Relaxed surfaces of Ti3TaC2 (R-3m)

Miller indices refer to the conventional cell with roughly a = 6.2 Å, c = 14.5 Å. A slab's termination, or an adsorbate's site, needn't be the most stable one. Unless it was free, the lattice is the bulk crystal's, which may come from another functional.

A (0001) slab (8 C, 4 Ta and 12 Ti atoms), relaxed in RPBE:
24
Lattice="6.2415 0 0 -3.1208 5.4053 0 0 0 22.1043" pbc="T T F"
Ti 0 1.791 7.483
Ta 3.121 1.802 7.504
Ti -1.569 4.51 7.483
Ti 1.569 4.51 7.483
C 0 0 8.556
C 3.121 0 8.601
C -1.56 2.703 8.601
C 1.56 2.703 8.601
Ti 1.533 0.885 9.795
Ti 4.708 0.885 9.795
Ta 0 3.604 9.806
Ti 3.121 3.635 9.795
Ta 0 0 12.298
Ti -1.533 2.718 12.309
Ti 1.533 2.718 12.309
Ti 0 5.374 12.309
C 1.56 0.901 13.503
C 4.681 0.901 13.503
C 0 3.604 13.548
C 3.121 3.604 13.503
Ti 0 1.812 14.621
Ta 3.121 1.802 14.6
Ti -1.551 4.499 14.621
Ti 1.551 4.499 14.621

A (0001) slab with Cl added as an adsorbate (8 C, 1 Cl, 4 Ta and 12 Ti atoms), relaxed in RPBE with the first 12 atoms held:
25
Lattice="6.2415 0 0 -3.1208 5.4053 0 0 0 22.1043" pbc="T T F"
Ti 0 1.791 6.233
Ti -1.569 4.51 6.233
Ti 1.569 4.51 6.233
Ta 3.121 1.802 6.254
C 0 0 7.306
C 3.121 0 7.351
C -1.56 2.703 7.351
C 1.56 2.703 7.351
Ti 1.533 0.885 8.545
Ti 4.708 0.885 8.545
Ti 3.121 3.635 8.545
Ta 0 3.604 8.556
Ta 0 0.01 11.047
Ti -1.53 2.699 11.05
Ti 1.53 2.699 11.05
Ti 0 5.375 11.073
C 3.121 3.599 12.186
C 1.559 0.892 12.286
C 4.682 0.893 12.286
C 0 3.601 12.294
Ti 0 1.823 13.368
Ta 3.121 1.837 13.356
Ti -1.571 4.472 13.374
Ti 1.571 4.472 13.374
Cl 0 5.341 15.215

A (0001) slab with Cl added as an adsorbate (8 C, 1 Cl, 4 Ta and 12 Ti atoms), relaxed in RPBE with the first 12 atoms held:
25
Lattice="6.2415 0 0 -3.1208 5.4053 0 0 0 22.1043" pbc="T T F"
Ti 0 1.791 6.233
Ti -1.569 4.51 6.233
Ti 1.569 4.51 6.233
Ta 3.121 1.802 6.254
C 0 0 7.306
C 3.121 0 7.351
C -1.56 2.703 7.351
C 1.56 2.703 7.351
Ti 1.533 0.885 8.545
Ti 4.708 0.885 8.545
Ti 3.121 3.635 8.545
Ta 0 3.604 8.556
Ti -1.533 2.718 11.05
Ti 1.533 2.719 11.05
Ti 0 5.374 11.05
Ta 0 0 11.052
C 1.559 0.9 12.26
C 4.682 0.9 12.261
C 0 3.604 12.26
C 3.121 3.605 12.261
Ta 3.12 1.802 13.335
Ti 0 1.825 13.382
Ti -1.54 4.493 13.382
Ti 1.54 4.493 13.382
Cl 0 0 15.196

A (0001) slab with Cl added as an adsorbate (8 C, 1 Cl, 4 Ta and 12 Ti atoms), relaxed in RPBE with the first 12 atoms held:
25
Lattice="6.2415 0 0 -3.1208 5.4053 0 0 0 22.1043" pbc="T T F"
Ti 0 1.791 6.233
Ti -1.569 4.51 6.233
Ti 1.569 4.51 6.233
Ta 3.121 1.802 6.254
C 0 0 7.306
C 3.121 0 7.351
C -1.56 2.703 7.351
C 1.56 2.703 7.351
Ti 1.533 0.885 8.545
Ti 4.708 0.885 8.545
Ti 3.121 3.635 8.545
Ta 0 3.604 8.556
Ta 0.011 0.007 11.044
Ti -1.511 2.731 11.065
Ti 1.55 2.735 11.056
Ti 0.023 5.381 11.056
C 1.581 0.913 12.202
C 4.696 0.909 12.258
C 0.02 3.615 12.314
C 3.135 3.612 12.258
Ti 1.573 4.512 13.34
Ti 0.02 1.81 13.377
Ta 3.131 1.808 13.358
Ti -1.543 4.518 13.377
Cl 1.539 0.889 15.257

A (0001) slab with CO added as an adsorbate (9 C, 1 O, 4 Ta and 12 Ti atoms), relaxed in RPBE with the first 12 atoms held:
26
Lattice="6.2415 0 0 -3.1208 5.4053 0 0 0 22.1043" pbc="T T F"
Ti 0 1.791 6.233
Ti -1.569 4.51 6.233
Ti 1.569 4.51 6.233
Ta 3.121 1.802 6.254
C 0 0 7.306
C 3.121 0 7.351
C -1.56 2.703 7.351
C 1.56 2.703 7.351
Ti 1.533 0.885 8.545
Ti 4.708 0.885 8.545
Ti 3.121 3.635 8.545
Ta 0 3.604 8.556
Ti -1.51 2.732 11.02
Ta 0.025 0.015 11.068
Ti 3.111 0.009 11.068
Ti 1.563 2.69 11.068
C 4.703 0.901 12.245
C 0.014 3.612 12.226
C 3.131 3.623 12.245
C 1.571 0.907 12.309
Ti -0.016 1.845 13.413
Ta 3.246 1.874 13.443
Ti -1.531 4.47 13.413
Ti 1.493 4.466 13.384
C 4.659 2.69 14.71
O -0.484 3.325 15.06

A (0001) slab with CO added as an adsorbate (9 C, 1 O, 4 Ta and 12 Ti atoms), relaxed in RPBE with the first 12 atoms held:
26
Lattice="6.2415 0 0 -3.1208 5.4053 0 0 0 22.1043" pbc="T T F"
Ti 0 1.791 6.233
Ti -1.569 4.51 6.233
Ti 1.569 4.51 6.233
Ta 3.121 1.802 6.254
C 0 0 7.306
C 3.121 0 7.351
C -1.56 2.703 7.351
C 1.56 2.703 7.351
Ti 1.533 0.885 8.545
Ti 4.708 0.885 8.545
Ti 3.121 3.635 8.545
Ta 0 3.604 8.556
Ta 3.114 5.402 11.049
Ti -1.524 2.723 11.105
Ti 1.547 2.767 11.052
Ti 0.049 5.361 11.052
C 1.574 0.909 12.102
C 4.692 0.892 12.283
C 0.032 3.622 12.332
C 3.119 3.618 12.283
Ti 0.041 1.797 13.393
Ta 3.045 1.758 13.405
Ti -1.544 4.543 13.393
Ti 1.584 4.518 13.385
C 1.688 0.974 14.727
O 0.552 0.319 14.943

A (0001) slab (12 C, 6 Ta and 18 Ti atoms), relaxed in r2SCAN:
36
Lattice="6.1899 0 0 -3.0949 5.3606 0 0 0 26.8776" pbc="T T F"
Ti 0 1.776 7.485
Ta 3.095 1.787 7.504
Ti -1.557 4.473 7.485
Ti 1.557 4.473 7.485
C 0 0 8.544
C 3.095 0 8.589
C -1.547 2.68 8.589
C 1.547 2.68 8.589
Ti 1.52 0.878 9.78
Ti 4.67 0.878 9.78
Ta 0 3.574 9.785
Ti 3.095 3.605 9.78
Ta 0 0 12.286
Ti -1.529 2.691 12.285
Ti 1.529 2.691 12.285
Ti 0 5.339 12.285
C 1.547 0.893 13.439
C 4.642 0.893 13.439
C 0 3.574 13.439
C 3.095 3.574 13.439
Ti 0 1.808 14.593
Ta 3.095 1.787 14.592
Ti -1.529 4.456 14.593
Ti 1.529 4.456 14.593
Ti 1.575 0.909 17.098
Ti 4.615 0.909 17.098
Ti 3.095 3.542 17.098
Ta 0 3.574 17.093
C 0 1.787 18.289
C 3.095 1.787 18.333
C -1.547 4.467 18.289
C 1.547 4.467 18.289
Ta 0 0 19.374
Ti 3.095 0.011 19.393
Ti 1.557 2.675 19.393
Ti 4.633 2.675 19.393

A (01-12) slab (12 C, 6 Ta and 18 Ti atoms), relaxed in r2SCAN with the first 12 atoms held:
36
Lattice="6.0117 0 0 0 6.1899 0 0 0 25.7503" pbc="T T F"
C 3.187 0 11.783
Ti 1.734 1.568 11.761
Ti 4.639 1.568 11.805
C 3.187 3.095 11.783
Ti 1.734 4.621 11.761
Ti 4.639 4.621 11.805
Ta 3.328 0 13.9
C 4.78 1.547 13.938
Ti 3.306 3.095 13.887
C 4.78 4.642 13.938
Ti 0.242 0 13.99
Ta 0.22 3.095 13.976
C 0.073 0 7.388
C 0.078 3.095 7.386
Ti 1.473 1.545 7.562
Ti 1.473 4.645 7.562
Ti 4.669 1.544 7.654
Ti 4.669 4.646 7.654
Ti 0.108 0 9.585
Ta 3.042 0 9.649
Ta 0.117 3.095 9.611
C 1.584 1.544 9.658
Ti 3.057 3.095 9.663
C 1.584 4.646 9.658
C 0.356 0 16.07
Ti 1.83 1.51 16.12
Ti 4.923 1.529 16.079
C 0.369 3.095 16.067
Ti 1.83 4.68 16.12
Ti 4.923 4.661 16.079
Ta 3.307 0 18.021
Ta 0.458 3.095 18.135
Ti 3.311 3.095 18.091
Ti 0.437 0 18.159
C 1.88 1.547 18.363
C 1.88 4.643 18.363

A (01-15) slab (16 C, 8 Ta and 24 Ti atoms), relaxed in r2SCAN with the first 20 atoms held:
48
Lattice="6.1899 0 0 3.0949 10.1583 0 0 0 25.0066" pbc="T T F"
C 4.642 8.53 10.583
C 7.737 8.53 10.583
Ta 3.095 9.861 11.165
Ti 6.19 9.887 11.162
Ti 1.568 4.848 11.262
Ti 4.621 4.848 11.262
C 3.095 6.173 11.858
C 6.19 6.173 11.858
Ti 4.621 7.497 12.455
Ti 7.758 7.497 12.455
Ta 3.095 2.485 12.552
Ti 6.19 2.459 12.555
C 1.547 3.815 13.134
C 4.642 3.815 13.134
Ta 6.19 5.146 13.716
Ti 3.095 5.172 13.713
Ti 1.526 0.133 13.813
Ti 4.663 0.133 13.813
C 3.095 1.458 14.409
C 6.19 1.458 14.409
Ti 3.095 1.776 7.498
Ta 6.19 1.764 7.548
C 1.543 3.121 7.936
C 4.646 3.121 7.936
Ti 4.661 9.563 8.731
Ti 7.719 9.563 8.731
Ta 3.095 4.268 8.841
Ti 6.19 4.334 8.751
C 3.095 0.682 9.257
C 6.19 0.703 9.301
Ti 1.585 2.069 9.929
Ti 4.605 2.069 9.929
Ti 3.095 7.139 10.025
Ta 6.19 7.181 10.02
Ti 1.536 2.803 14.979
Ti 4.654 2.803 14.979
Ta 3.095 7.914 15.058
Ti 6.19 7.903 15.065
C 4.644 9.287 15.698
C 7.736 9.287 15.698
Ta 3.095 0.434 16.236
Ti 6.19 0.461 16.232
Ti 4.642 5.707 16.215
Ti 7.738 5.707 16.215
C 6.19 6.906 17.031
C 3.095 6.919 17.061
Ti 4.661 8.2 17.477
Ti 7.718 8.2 17.477
